Relaxed structures from a DFT study of these cases:
- tricarbonyl(trimethylenemethane)ruthenium adsorbed on a full inhibitor layer of ethanethiol (bound by EtSH → C2H5S* + ½ H2; 5.0 per nm²) on bare TiN(100)
- the reaction Ru(tmm)(CO)3 → Ru(tmm)(CO)2* + CO* (Ru(tmm)(CO)3 = tricarbonyl(trimethylenemethane)ruthenium) at a full inhibitor layer of ethanethiol (bound by EtSH → C2H5S* + ½ H2; 5.0 per nm²) on bare TiN(100)
- the reaction [C2H5S]* + Ru(tmm)(CO)3 → [C2H5S]Ru(tmm)(CO)2* + CO (Ru(tmm)(CO)3 = tricarbonyl(trimethylenemethane)ruthenium) at a full inhibitor layer of ethanethiol (bound by EtSH → C2H5S* + ½ H2; 5.0 per nm²) on bare TiN(100)
- tricarbonyl(trimethylenemethane)ruthenium adsorbed on a full inhibitor layer of ethanethiol (bound by EtSH → C2H5S* + ½ H2; 5.0 per nm²), less one molecule per cell, on bare TiN(100)
- the reaction [C2H5S]* + Ru(tmm)(CO)3 → [C2H5S]Ru(tmm)(CO)2* + CO (Ru(tmm)(CO)3 = tricarbonyl(trimethylenemethane)ruthenium) at a full inhibitor layer of ethanethiol (bound by EtSH → C2H5S* + ½ H2; 5.0 per nm²), less one molecule per cell, on bare TiN(100)
- the reaction Ru(tmm)(CO)3 → Ru(tmm)(CO)2* + CO* (Ru(tmm)(CO)3 = tricarbonyl(trimethylenemethane)ruthenium) at a full inhibitor layer of ethanethiol (bound by EtSH → C2H5S* + ½ H2; 5.0 per nm²), less one molecule per cell, on bare TiN(100)

They can include metastable forms and reference structures, such as a clean host or a free molecule. Learned potentials proposed many of the starting structures, and made any amorphous part.

A slab (C23H46N80O3RuS8Ti80), relaxed in r2SCAN+rVV10 with the first 80 atoms held:
241
Lattice="13.3585 0 0 0 13.3585 0 0 0 27.5" pbc="T T F"
N 0 0 6
N 6.679 0 6
Ti 4.676 0.668 6
Ti 11.355 0.668 6
N 2.672 1.336 6
N 9.351 1.336 6
Ti 0.668 2.004 6
Ti 7.347 2.004 6
N 5.343 2.672 6
N 12.023 2.672 6
Ti 3.34 3.34 6
Ti 10.019 3.34 6
N 1.336 4.008 6
N 8.015 4.008 6
Ti 6.011 4.676 6
Ti 12.691 4.676 6
N 4.008 5.343 6
N 10.687 5.343 6
Ti 2.004 6.011 6
Ti 8.683 6.011 6
N 0 6.679 6
N 6.679 6.679 6
Ti 4.676 7.347 6
Ti 11.355 7.347 6
N 2.672 8.015 6
N 9.351 8.015 6
Ti 0.668 8.683 6
Ti 7.347 8.683 6
N 5.343 9.351 6
N 12.023 9.351 6
Ti 3.34 10.019 6
Ti 10.019 10.019 6
N 1.336 10.687 6
N 8.015 10.687 6
Ti 6.011 11.355 6
Ti 12.691 11.355 6
N 4.008 12.023 6
N 10.687 12.023 6
Ti 2.004 12.691 6
Ti 8.683 12.691 6
Ti 0 0 8.112
Ti 6.679 0 8.112
N 4.676 0.668 8.112
N 11.355 0.668 8.112
Ti 2.672 1.336 8.112
Ti 9.351 1.336 8.112
N 0.668 2.004 8.112
N 7.347 2.004 8.112
Ti 5.343 2.672 8.112
Ti 12.023 2.672 8.112
N 3.34 3.34 8.112
N 10.019 3.34 8.112
Ti 1.336 4.008 8.112
Ti 8.015 4.008 8.112
N 6.011 4.676 8.112
N 12.691 4.676 8.112
Ti 4.008 5.343 8.112
Ti 10.687 5.343 8.112
N 2.004 6.011 8.112
N 8.683 6.011 8.112
Ti 0 6.679 8.112
Ti 6.679 6.679 8.112
N 4.676 7.347 8.112
N 11.355 7.347 8.112
Ti 2.672 8.015 8.112
Ti 9.351 8.015 8.112
N 0.668 8.683 8.112
N 7.347 8.683 8.112
Ti 5.343 9.351 8.112
Ti 12.023 9.351 8.112
N 3.34 10.019 8.112
N 10.019 10.019 8.112
Ti 1.336 10.687 8.112
Ti 8.015 10.687 8.112
N 6.011 11.355 8.112
N 12.691 11.355 8.112
Ti 4.008 12.023 8.112
Ti 10.687 12.023 8.112
N 2.004 12.691 8.112
N 8.683 12.691 8.112
N 0.012 0.004 10.24
Ti 11.333 0.645 10.221
Ti 4.676 0.679 10.218
N 2.675 1.339 10.241
Ti 0.685 2.045 10.212
Ti 7.34 2.006 10.241
N 12.025 2.669 10.245
Ti 3.357 3.34 10.237
Ti 10.027 3.343 10.239
N 8.017 4.002 10.25
Ti 6.014 4.687 10.241
Ti 12.691 4.695 10.223
Ti 2 6.005 10.243
Ti 8.691 5.997 10.22
Ti 4.658 7.348 10.231
Ti 11.345 7.346 10.243
Ti 0.672 8.684 10.241
Ti 7.335 8.66 10.225
N 5.341 9.349 10.245
Ti 3.335 10.004 10.219
Ti 10.026 10.044 10.231
N 1.327 10.691 10.247
N 8.001 10.683 10.239
Ti 5.976 11.367 10.222
Ti 12.649 11.355 10.219
N 4.008 12.02 10.249
Ti 2.05 12.677 10.225
Ti 8.719 12.681 10.227
N 6.688 13.357 10.244
N 9.349 1.337 10.261
N 5.35 2.676 10.258
N 1.342 4.015 10.255
N 4.007 5.344 10.253
N 10.691 5.343 10.251
N 6.677 6.675 10.254
N 13.357 6.689 10.251
N 2.663 8.01 10.261
N 9.346 8.019 10.256
N 12.02 9.351 10.262
N 10.687 12.024 10.282
Ti 0.011 0.006 12.209
Ti 6.665 0.014 12.233
Ti 2.69 1.324 12.244
Ti 12.028 2.695 12.241
Ti 1.349 10.688 12.234
N 4.683 0.657 12.285
N 11.416 0.674 12.283
N 0.673 1.987 12.302
N 3.34 3.34 12.33
Ti 8.02 4 12.255
N 6.021 4.69 12.345
N 12.694 4.684 12.282
Ti 4.013 5.352 12.269
N 1.995 6.004 12.333
N 8.704 5.988 12.275
Ti 13.351 6.698 12.266
N 4.68 7.346 12.318
N 11.347 7.369 12.349
Ti 9.335 7.98 12.269
N 7.329 8.698 12.309
Ti 5.316 9.349 12.252
N 3.32 10.01 12.302
N 9.963 10.018 12.27
Ti 7.993 10.68 12.275
N 6.012 11.36 12.307
N 12.723 11.403 12.295
N 8.658 12.659 12.286
Ti 9.368 1.305 12.369
N 7.35 1.998 12.378
N 10.023 3.322 12.374
Ti 6.692 6.713 12.444
N 0.65 8.705 12.382
Ti 11.994 9.394 12.365
N 2.009 12.693 12.38
Ti 5.339 2.679 12.486
Ti 1.328 3.978 12.473
Ti 10.698 5.34 12.49
Ti 2.659 8.012 12.505
Ti 4.027 12.014 12.467
Ti 10.679 12.037 12.681
O 7.855 10.698 14.493
S 9.779 0.208 14.609
H 3.127 5.508 14.618
H 13.176 6.061 14.557
S 11.21 10.362 14.571
H 8.247 4.832 14.721
H 11.71 1.653 14.784
S 5.044 2.599 14.841
S 1.103 3.726 14.832
S 10.895 5.335 14.844
H 4.688 6.42 14.763
S 7.225 6.997 14.768
S 4.36 11.783 14.817
H 0.751 1.351 14.865
H 2.496 1.743 14.85
S 2.796 7.882 14.87
H 6.438 0.637 14.964
H 12.08 7.415 14.986
H 6.508 4.719 15.102
H 13.288 11.461 15.093
H 7.379 2.108 15.222
C 3.672 6.301 15.154
C 12.342 6.379 15.213
H 2.211 10.785 15.187
H 2.122 12.559 15.232
C 1.521 2.011 15.283
C 7.427 5.269 15.32
C 11.071 1.129 15.509
C 6.441 1.609 15.476
C 7.943 10.597 15.642
C 2.698 11.693 15.566
H 0.301 9.048 15.676
C 12.547 10.907 15.68
H 9.816 2.831 15.947
H 11.699 0.406 16.036
C 13.163 9.713 16.386
H 12.102 11.603 16.395
C 10.45 2.119 16.477
C 3.727 5.927 16.623
H 4.277 4.989 16.736
C 12.805 6.224 16.65
C 1.596 1.865 16.792
C 7.78 5.165 16.792
H 0.342 6.829 16.813
H 5.466 9.348 16.791
H 13.053 5.183 16.857
H 12.396 9.138 16.906
C 6.319 1.39 16.97
H 11.229 2.696 16.981
H 8.72 5.673 17.005
H 2.723 5.787 17.027
H 1.776 0.824 17.068
H 7.887 4.115 17.077
H 0.549 10.026 17.119
C 2.782 11.643 17.081
H 5.4 0.85 17.203
H 9.851 1.601 17.227
H 2.408 2.473 17.192
H 4.232 6.706 17.198
H 7.168 0.803 17.331
H 0.662 2.189 17.256
H 12.027 6.549 17.339
O 9.966 7.921 17.288
C 9.249 8.808 17.338
H 6.989 5.603 17.405
H 3.251 10.715 17.414
H 5.626 11.744 17.373
H 6.299 2.342 17.504
Ru 8.051 10.298 17.492
H 1.787 11.706 17.528
H 3.372 12.48 17.461
C 6.135 9.14 17.619
H 6.296 8.095 17.854
C 9.398 11.605 17.878
O 10.198 12.393 18.104
C 6.282 11.478 18.191
C 6.321 10.121 18.64
H 6.531 12.265 18.893
C 7.359 9.832 19.582
H 7.525 8.802 19.874
H 7.626 10.585 20.312

A slab (C23H46N80O3RuS8Ti80), relaxed in r2SCAN+rVV10 with the first 80 atoms held:
241
Lattice="13.3585 0 0 0 13.3585 0 0 0 27.5" pbc="T T F"
N 0 0 6
N 6.679 0 6
Ti 4.676 0.668 6
Ti 11.355 0.668 6
N 2.672 1.336 6
N 9.351 1.336 6
Ti 0.668 2.004 6
Ti 7.347 2.004 6
N 5.343 2.672 6
N 12.023 2.672 6
Ti 3.34 3.34 6
Ti 10.019 3.34 6
N 1.336 4.008 6
N 8.015 4.008 6
Ti 6.011 4.676 6
Ti 12.691 4.676 6
N 4.008 5.343 6
N 10.687 5.343 6
Ti 2.004 6.011 6
Ti 8.683 6.011 6
N 0 6.679 6
N 6.679 6.679 6
Ti 4.676 7.347 6
Ti 11.355 7.347 6
N 2.672 8.015 6
N 9.351 8.015 6
Ti 0.668 8.683 6
Ti 7.347 8.683 6
N 5.343 9.351 6
N 12.023 9.351 6
Ti 3.34 10.019 6
Ti 10.019 10.019 6
N 1.336 10.687 6
N 8.015 10.687 6
Ti 6.011 11.355 6
Ti 12.691 11.355 6
N 4.008 12.023 6
N 10.687 12.023 6
Ti 2.004 12.691 6
Ti 8.683 12.691 6
Ti 0 0 8.112
Ti 6.679 0 8.112
N 4.676 0.668 8.112
N 11.355 0.668 8.112
Ti 2.672 1.336 8.112
Ti 9.351 1.336 8.112
N 0.668 2.004 8.112
N 7.347 2.004 8.112
Ti 5.343 2.672 8.112
Ti 12.023 2.672 8.112
N 3.34 3.34 8.112
N 10.019 3.34 8.112
Ti 1.336 4.008 8.112
Ti 8.015 4.008 8.112
N 6.011 4.676 8.112
N 12.691 4.676 8.112
Ti 4.008 5.343 8.112
Ti 10.687 5.343 8.112
N 2.004 6.011 8.112
N 8.683 6.011 8.112
Ti 0 6.679 8.112
Ti 6.679 6.679 8.112
N 4.676 7.347 8.112
N 11.355 7.347 8.112
Ti 2.672 8.015 8.112
Ti 9.351 8.015 8.112
N 0.668 8.683 8.112
N 7.347 8.683 8.112
Ti 5.343 9.351 8.112
Ti 12.023 9.351 8.112
N 3.34 10.019 8.112
N 10.019 10.019 8.112
Ti 1.336 10.687 8.112
Ti 8.015 10.687 8.112
N 6.011 11.355 8.112
N 12.691 11.355 8.112
Ti 4.008 12.023 8.112
Ti 10.687 12.023 8.112
N 2.004 12.691 8.112
N 8.683 12.691 8.112
N 6.696 -0.001 10.242
Ti 4.686 0.678 10.21
Ti 11.343 0.667 10.24
N 2.679 1.335 10.239
Ti 0.67 2.03 10.202
Ti 3.358 3.334 10.24
Ti 6.011 4.688 10.246
Ti 12.668 4.69 10.224
Ti 2.004 6.018 10.23
Ti 8.683 5.997 10.227
N 13.354 6.687 10.241
Ti 4.668 7.352 10.241
Ti 11.343 7.35 10.226
Ti 0.663 8.688 10.229
Ti 7.319 8.658 10.237
N 12.018 9.355 10.248
Ti 3.339 9.984 10.217
Ti 10.025 10.04 10.224
N 1.329 10.689 10.241
N 8.007 10.681 10.237
Ti 5.991 11.358 10.216
Ti 12.644 11.357 10.208
Ti 2.051 12.677 10.226
Ti 8.728 12.686 10.227
N 0.013 13.357 10.235
N 9.355 1.341 10.272
Ti 7.346 2.012 10.253
N 5.352 2.674 10.261
N 12.031 2.674 10.274
Ti 10.041 3.337 10.254
N 1.335 4.014 10.264
N 8.02 4.003 10.258
N 4.005 5.343 10.252
N 10.681 5.347 10.255
N 6.674 6.675 10.258
N 2.661 8.006 10.257
N 9.339 8.021 10.251
N 5.338 9.352 10.27
N 4.013 12.013 10.253
N 10.69 12.029 10.285
Ti 6.683 0.016 12.229
Ti 2.694 1.319 12.242
N 0.715 1.94 12.231
Ti 1.345 10.68 12.225
Ti 0.023 13.354 12.205
N 4.691 0.634 12.295
N 11.433 0.678 12.311
Ti 8.014 3.995 12.268
N 6.013 4.678 12.343
N 12.665 4.729 12.259
Ti 4.002 5.339 12.267
N 1.982 5.996 12.324
N 8.687 6.004 12.293
Ti 13.341 6.712 12.251
N 4.668 7.347 12.323
N 11.348 7.389 12.304
Ti 9.338 7.993 12.255
N 7.327 8.692 12.336
Ti 5.3 9.377 12.328
N 3.286 9.987 12.273
N 9.971 10.024 12.281
Ti 8.006 10.674 12.275
N 6.049 11.368 12.255
N 12.722 11.4 12.281
N 8.664 12.659 12.269
Ti 9.396 1.309 12.384
N 7.356 1.999 12.391
Ti 12.076 2.715 12.358
N 3.316 3.346 12.36
N 10.037 3.332 12.405
Ti 1.321 3.996 12.37
N 0.642 8.706 12.363
Ti 11.982 9.388 12.356
Ti 4.036 12.02 12.385
N 2.021 12.679 12.398
Ti 5.325 2.671 12.465
Ti 10.683 5.363 12.496
Ti 6.68 6.712 12.487
Ti 2.65 7.995 12.495
Ti 10.688 12.02 12.663
H 13.145 6.14 14.501
O 7.961 10.624 14.497
S 9.721 0.094 14.586
S 0.187 3.457 14.558
H 4.295 5.988 14.567
S 11.362 10.249 14.609
S 4.694 11.184 14.608
H 8.305 4.82 14.69
S 4.915 2.529 14.825
H 2.609 5.372 14.794
S 10.79 5.685 14.844
S 6.987 6.821 14.834
H 11.819 1.203 14.936
H 2.162 2.107 14.916
H 12.2 7.624 14.881
S 2.714 7.777 14.868
H 0.677 1.138 15.01
H 2.402 10.564 14.957
H 6.144 0.47 15.051
H 7.22 1.875 15.135
H 6.587 4.455 15.053
C 3.358 6.09 15.145
C 12.357 6.574 15.144
H 0.008 11.495 15.1
H 0.259 9.745 15.238
H 2.52 13.071 15.222
C 1.138 2.087 15.305
C 7.428 5.11 15.297
C 6.262 1.477 15.477
C 12.936 10.564 15.487
C 11 0.9 15.597
H 10.091 2.861 15.608
C 3.163 11.045 15.582
C 7.943 10.55 15.651
C 2.7 12.405 16.068
H 11.381 0.154 16.298
C 10.43 2.107 16.322
H 3.35 10.359 16.411
C 3.688 5.836 16.605
C 12.832 6.435 16.579
H 1.777 12.324 16.649
H 4.08 4.821 16.717
H 0.398 7.004 16.709
H 5.471 9.134 16.686
H 3.457 12.877 16.696
C 1.181 2.215 16.818
C 7.789 5.004 16.767
H 13.029 5.388 16.813
H 11.19 2.579 16.948
C 6.224 1.4 16.992
H 9.59 1.815 16.955
H 8.104 3.985 17.005
H 8.609 5.679 17.014
H 4.441 6.544 16.953
C 12.735 10.631 16.992
H 1.638 3.164 17.106
H 0.177 2.179 17.244
H 2.796 5.941 17.224
H 5.417 11.577 17.186
H 5.276 0.986 17.341
H 1.773 1.407 17.252
H 12.08 6.814 17.269
H 12.083 11.461 17.269
H 7.035 0.762 17.353
H 6.339 2.392 17.432
H 6.924 5.249 17.389
H 12.282 9.707 17.356
C 9.203 8.886 17.518
Ru 7.918 10.309 17.518
H 0.335 10.758 17.501
O 9.94 8.016 17.576
C 6.09 9.015 17.568
H 6.309 7.995 17.86
C 9.11 11.739 17.967
C 6.027 11.38 18.058
O 9.788 12.616 18.255
C 6.131 10.044 18.558
H 6.171 12.203 18.748
C 7.124 9.868 19.573
H 7.345 8.866 19.918
H 7.287 10.666 20.287

A slab (C16H40N80S8Ti80), relaxed in r2SCAN+rVV10 with the first 80 atoms held:
224
Lattice="13.3585 0 0 0 13.3585 0 0 0 25" pbc="T T F"
N 0 0 6
N 6.679 0 6
Ti 4.676 0.668 6
Ti 11.355 0.668 6
N 2.672 1.336 6
N 9.351 1.336 6
Ti 0.668 2.004 6
Ti 7.347 2.004 6
N 5.343 2.672 6
N 12.023 2.672 6
Ti 3.34 3.34 6
Ti 10.019 3.34 6
N 1.336 4.008 6
N 8.015 4.008 6
Ti 6.011 4.676 6
Ti 12.691 4.676 6
N 4.008 5.343 6
N 10.687 5.343 6
Ti 2.004 6.011 6
Ti 8.683 6.011 6
N 0 6.679 6
N 6.679 6.679 6
Ti 4.676 7.347 6
Ti 11.355 7.347 6
N 2.672 8.015 6
N 9.351 8.015 6
Ti 0.668 8.683 6
Ti 7.347 8.683 6
N 5.343 9.351 6
N 12.023 9.351 6
Ti 3.34 10.019 6
Ti 10.019 10.019 6
N 1.336 10.687 6
N 8.015 10.687 6
Ti 6.011 11.355 6
Ti 12.691 11.355 6
N 4.008 12.023 6
N 10.687 12.023 6
Ti 2.004 12.691 6
Ti 8.683 12.691 6
Ti 0 0 8.112
Ti 6.679 0 8.112
N 4.676 0.668 8.112
N 11.355 0.668 8.112
Ti 2.672 1.336 8.112
Ti 9.351 1.336 8.112
N 0.668 2.004 8.112
N 7.347 2.004 8.112
Ti 5.343 2.672 8.112
Ti 12.023 2.672 8.112
N 3.34 3.34 8.112
N 10.019 3.34 8.112
Ti 1.336 4.008 8.112
Ti 8.015 4.008 8.112
N 6.011 4.676 8.112
N 12.691 4.676 8.112
Ti 4.008 5.343 8.112
Ti 10.687 5.343 8.112
N 2.004 6.011 8.112
N 8.683 6.011 8.112
Ti 0 6.679 8.112
Ti 6.679 6.679 8.112
N 4.676 7.347 8.112
N 11.355 7.347 8.112
Ti 2.672 8.015 8.112
Ti 9.351 8.015 8.112
N 0.668 8.683 8.112
N 7.347 8.683 8.112
Ti 5.343 9.351 8.112
Ti 12.023 9.351 8.112
N 3.34 10.019 8.112
N 10.019 10.019 8.112
Ti 1.336 10.687 8.112
Ti 8.015 10.687 8.112
N 6.011 11.355 8.112
N 12.691 11.355 8.112
Ti 4.008 12.023 8.112
Ti 10.687 12.023 8.112
N 2.004 12.691 8.112
N 8.683 12.691 8.112
N 0.013 0.003 10.233
Ti 11.331 0.643 10.212
Ti 4.675 0.685 10.228
N 2.673 1.339 10.244
Ti 0.681 2.043 10.207
Ti 7.338 2.006 10.232
N 12.023 2.67 10.246
Ti 3.352 3.339 10.239
Ti 10.025 3.344 10.245
Ti 6.016 4.682 10.241
Ti 12.692 4.693 10.223
Ti 2 6.008 10.24
Ti 8.686 6.002 10.231
Ti 4.664 7.34 10.232
Ti 11.345 7.344 10.248
N 9.351 8.02 10.243
Ti 7.338 8.643 10.21
Ti 0.67 8.687 10.244
N 5.342 9.345 10.242
Ti 3.336 9.998 10.22
Ti 10.04 10.045 10.22
N 1.33 10.69 10.249
N 8 10.685 10.239
Ti 5.957 11.37 10.23
Ti 12.652 11.353 10.218
Ti 2.057 12.676 10.218
Ti 8.717 12.695 10.218
N 6.683 13.355 10.245
N 9.349 1.34 10.255
N 5.348 2.677 10.262
N 1.341 4.015 10.258
N 8.018 4.003 10.253
N 4.007 5.341 10.256
N 10.688 5.344 10.258
N 6.677 6.671 10.258
N 13.356 6.689 10.253
N 2.664 8.009 10.258
N 12.024 9.352 10.263
N 4.007 12.021 10.253
N 10.685 12.025 10.276
Ti 6.652 0.003 12.243
Ti 2.682 1.338 12.25
Ti 12.031 2.686 12.246
Ti 9.348 7.998 12.249
Ti 5.33 9.343 12.243
Ti 1.359 10.683 12.246
Ti 7.995 10.687 12.208
Ti 0.007 13.357 12.197
N 4.679 0.673 12.315
N 11.416 0.667 12.264
N 0.669 1.98 12.283
N 7.363 1.987 12.324
N 3.341 3.338 12.345
Ti 8.024 4 12.269
N 6.02 4.686 12.333
N 12.697 4.683 12.298
Ti 4.005 5.339 12.273
N 1.994 6.003 12.325
N 8.686 6.013 12.314
Ti 13.349 6.704 12.266
N 4.679 7.343 12.308
N 7.344 8.703 12.294
N 3.336 9.999 12.296
N 9.96 10.026 12.278
N 12.723 11.405 12.281
N 8.655 12.649 12.3
N 1.994 12.703 12.338
Ti 9.366 1.295 12.362
N 10.02 3.318 12.372
N 11.346 7.368 12.363
N 0.652 8.706 12.381
Ti 11.998 9.408 12.367
N 6.002 11.348 12.37
Ti 5.362 2.674 12.509
Ti 1.311 3.99 12.47
Ti 10.693 5.327 12.488
Ti 6.686 6.704 12.482
Ti 2.662 8.013 12.508
Ti 3.999 12.02 12.488
Ti 10.666 12.038 12.678
H 9.221 7.35 14.524
S 9.825 0.31 14.62
H 2.938 2.125 14.642
H 7.348 4.296 14.599
H 4.516 6.223 14.615
S 11.274 10.444 14.587
H 1.37 1.259 14.714
H 2.881 5.467 14.696
H 13.08 6.064 14.666
H 8.323 8.912 14.696
H 11.261 2.253 14.799
H 7.959 2.605 14.798
S 1.066 3.641 14.829
H 13.337 11.659 14.839
S 3.645 11.971 14.833
S 5.558 2.695 14.87
S 10.84 5.191 14.857
S 6.856 7.009 14.852
S 2.782 7.864 14.861
H 5.204 10.119 14.921
H 6.673 12.194 14.854
H 11.898 7.354 15.021
H 12.161 0.743 15.056
C 1.96 2.081 15.145
C 3.544 6.225 15.127
C 8.435 7.892 15.084
C 7.243 3.35 15.16
C 11.235 1.276 15.295
C 12.203 6.336 15.281
C 12.666 11.14 15.536
H 0.463 9.309 15.627
C 5.01 10.991 15.558
C 6.272 11.799 15.793
H 7.05 11.178 16.249
H 12.243 11.89 16.208
C 0.061 10.068 16.302
H 6.08 12.652 16.444
C 8.859 7.93 16.541
H 4.627 10.587 16.498
C 2.19 1.835 16.625
C 7.494 3.653 16.626
C 3.758 5.915 16.596
H 9.79 8.495 16.638
H 8.508 4.041 16.748
H 4.224 4.93 16.689
C 12.598 6.24 16.742
H 2.717 0.888 16.758
C 11.109 1.499 16.79
H 0.903 10.51 16.84
H 0.079 6.912 16.94
H 9.017 6.919 16.915
H 10.19 2.037 17.022
H 6.794 4.405 16.991
H 12.904 5.224 16.991
H 12.766 9.571 17.022
H 11.951 2.102 17.14
H 2.795 2.633 17.054
H 2.804 5.899 17.125
H 4.412 6.656 17.057
H 8.093 8.413 17.15
H 1.24 1.791 17.161
H 7.385 2.747 17.226
H 11.099 0.554 17.336
H 11.763 6.525 17.385

A slab (C23H46N80O3RuS8Ti80), relaxed in r2SCAN+rVV10 with the first 80 atoms held:
241
Lattice="13.3585 0 0 0 13.3585 0 0 0 27.5" pbc="T T F"
N 0 0 6
N 6.679 0 6
Ti 4.676 0.668 6
Ti 11.355 0.668 6
N 2.672 1.336 6
N 9.351 1.336 6
Ti 0.668 2.004 6
Ti 7.347 2.004 6
N 5.343 2.672 6
N 12.023 2.672 6
Ti 3.34 3.34 6
Ti 10.019 3.34 6
N 1.336 4.008 6
N 8.015 4.008 6
Ti 6.011 4.676 6
Ti 12.691 4.676 6
N 4.008 5.343 6
N 10.687 5.343 6
Ti 2.004 6.011 6
Ti 8.683 6.011 6
N 0 6.679 6
N 6.679 6.679 6
Ti 4.676 7.347 6
Ti 11.355 7.347 6
N 2.672 8.015 6
N 9.351 8.015 6
Ti 0.668 8.683 6
Ti 7.347 8.683 6
N 5.343 9.351 6
N 12.023 9.351 6
Ti 3.34 10.019 6
Ti 10.019 10.019 6
N 1.336 10.687 6
N 8.015 10.687 6
Ti 6.011 11.355 6
Ti 12.691 11.355 6
N 4.008 12.023 6
N 10.687 12.023 6
Ti 2.004 12.691 6
Ti 8.683 12.691 6
Ti 0 0 8.112
Ti 6.679 0 8.112
N 4.676 0.668 8.112
N 11.355 0.668 8.112
Ti 2.672 1.336 8.112
Ti 9.351 1.336 8.112
N 0.668 2.004 8.112
N 7.347 2.004 8.112
Ti 5.343 2.672 8.112
Ti 12.023 2.672 8.112
N 3.34 3.34 8.112
N 10.019 3.34 8.112
Ti 1.336 4.008 8.112
Ti 8.015 4.008 8.112
N 6.011 4.676 8.112
N 12.691 4.676 8.112
Ti 4.008 5.343 8.112
Ti 10.687 5.343 8.112
N 2.004 6.011 8.112
N 8.683 6.011 8.112
Ti 0 6.679 8.112
Ti 6.679 6.679 8.112
N 4.676 7.347 8.112
N 11.355 7.347 8.112
Ti 2.672 8.015 8.112
Ti 9.351 8.015 8.112
N 0.668 8.683 8.112
N 7.347 8.683 8.112
Ti 5.343 9.351 8.112
Ti 12.023 9.351 8.112
N 3.34 10.019 8.112
N 10.019 10.019 8.112
Ti 1.336 10.687 8.112
Ti 8.015 10.687 8.112
N 6.011 11.355 8.112
N 12.691 11.355 8.112
Ti 4.008 12.023 8.112
Ti 10.687 12.023 8.112
N 2.004 12.691 8.112
N 8.683 12.691 8.112
N 13.354 0.003 10.229
Ti 11.313 0.635 10.218
Ti 4.69 0.666 10.23
N 2.671 1.335 10.229
Ti 0.667 2.045 10.2
N 12.019 2.672 10.242
Ti 3.342 3.345 10.212
Ti 10.036 3.357 10.234
N 1.334 4.009 10.243
Ti 6.024 4.679 10.216
Ti 12.695 4.703 10.227
Ti 2.001 5.987 10.238
Ti 8.684 6.014 10.223
N 6.682 6.681 10.242
Ti 4.67 7.322 10.235
Ti 0.671 8.701 10.233
Ti 7.351 8.682 10.221
Ti 3.339 10.004 10.222
Ti 10.019 10.064 10.232
N 8.005 10.689 10.213
Ti 12.667 11.343 10.233
Ti 2.02 12.67 10.193
N 9.347 1.337 10.265
Ti 7.349 1.981 10.263
N 5.351 2.669 10.264
N 8.025 3.999 10.251
N 4.014 5.332 10.269
N 10.692 5.353 10.257
N 0.01 6.694 10.279
Ti 11.365 7.341 10.26
N 2.669 8.001 10.262
N 9.36 8.025 10.25
N 5.344 9.344 10.253
N 12.018 9.351 10.263
N 1.335 10.689 10.272
Ti 6.01 11.371 10.278
N 4.009 12.017 10.265
N 10.683 12.024 10.271
Ti 8.692 12.677 10.271
N 6.686 13.355 10.272
Ti 13.339 0.003 12.193
Ti 2.662 1.338 12.219
Ti 12.033 2.713 12.239
Ti 8.032 4.013 12.249
N 6.076 4.703 12.247
Ti 9.356 7.994 12.244
N 1.966 12.744 12.225
N 11.389 0.655 12.272
N 0.657 1.982 12.285
N 3.299 3.312 12.255
N 10.027 3.323 12.333
N 12.71 4.692 12.304
Ti 4.033 5.288 12.333
N 2.032 5.945 12.284
N 8.679 6.026 12.324
Ti 0.032 6.703 12.339
N 0.641 8.744 12.285
N 7.368 8.679 12.264
Ti 5.327 9.315 12.263
N 3.355 9.952 12.282
N 9.988 10.025 12.256
Ti 7.994 10.702 12.301
N 12.715 11.405 12.33
Ti 6.637 0.025 12.356
N 4.655 0.672 12.361
Ti 9.392 1.292 12.359
N 7.348 2.016 12.402
Ti 5.347 2.673 12.403
Ti 6.664 6.699 12.438
N 4.647 7.322 12.352
N 11.361 7.358 12.406
Ti 2.658 7.994 12.408
Ti 12.011 9.399 12.376
Ti 1.398 10.698 12.36
N 5.963 11.352 12.383
Ti 3.989 12.017 12.382
N 8.693 12.681 12.361
Ti 1.32 3.99 12.475
Ti 10.704 5.343 12.477
Ti 10.689 11.998 12.751
H 12.253 1.482 14.441
C 7.499 10.538 14.402
H 2.746 1.915 14.53
S 2.729 11.715 14.546
O 6.566 0.074 14.616
S 4.763 3.575 14.584
S 1.596 7.77 14.604
S 11.121 10.268 14.594
S 10.188 0.332 14.794
S 1.138 3.7 14.826
S 10.616 4.882 14.788
S 6.392 7.2 14.762
H 8.55 8.278 14.768
H 1.113 1.288 14.895
H 6.928 4.56 14.954
H 8.684 6.54 15.093
H 3.878 9.661 15.051
C 1.851 2.05 15.16
H 2.918 5.834 15.175
C 11.83 0.982 15.319
H 12.535 6.225 15.315
C 8.108 7.438 15.333
O 6.928 10.388 15.37
H 13.276 11.015 15.405
C 7.335 0.124 15.504
H 12.463 0.115 15.528
C 6.3 3.853 15.511
H 11.048 7.154 15.482
H 6.822 2.897 15.571
C 3.655 10.57 15.621
C 11.511 6.188 15.701
C 2.667 6.765 15.691
H 3.594 7.328 15.833
C 12.324 10.752 15.877
H 4.6 11.063 15.851
H 11.169 2.793 16.277
H 12.938 8.755 16.427
H 11.917 11.648 16.352
C 11.824 1.948 16.48
C 2.302 1.89 16.6
H 12.831 2.351 16.597
H 2.705 0.884 16.744
H 1.967 9.718 16.654
Ru 8.69 0.19 16.757
H 3.082 2.617 16.83
H 5.39 5.316 16.804
C 8.178 7.733 16.821
C 5.98 4.403 16.891
H 1.09 5.876 16.87
C 12.5 9.638 16.895
C 2.897 10.234 16.892
C 1.997 6.462 17.019
H 9.77 10.894 17.032
C 8.747 2.042 17.122
H 9.199 8.001 17.107
H 7.517 8.556 17.094
C 11.512 5.891 17.189
H 1.474 2.037 17.295
H 11.543 9.357 17.34
H 7.956 10.817 17.302
H 11.522 1.467 17.405
H 6.896 4.633 17.433
H 12.028 4.951 17.394
H 7.879 6.856 17.396
C 8.872 11.379 17.394
O 8.804 3.12 17.519
H 5.413 3.673 17.473
H 3.5 9.578 17.527
H 2.662 11.138 17.457
H 10.493 5.805 17.572
H 2.672 5.877 17.65
H 1.739 7.379 17.553
H 12.023 6.688 17.735
H 13.165 9.965 17.7
H 11.067 12.684 18.158
C 8.954 12.34 18.439
C 10.131 13.136 18.463
H 6.795 12.534 18.563
C 7.735 13.058 18.678
H 10.203 0.587 19.181
H 7.738 0.512 19.395
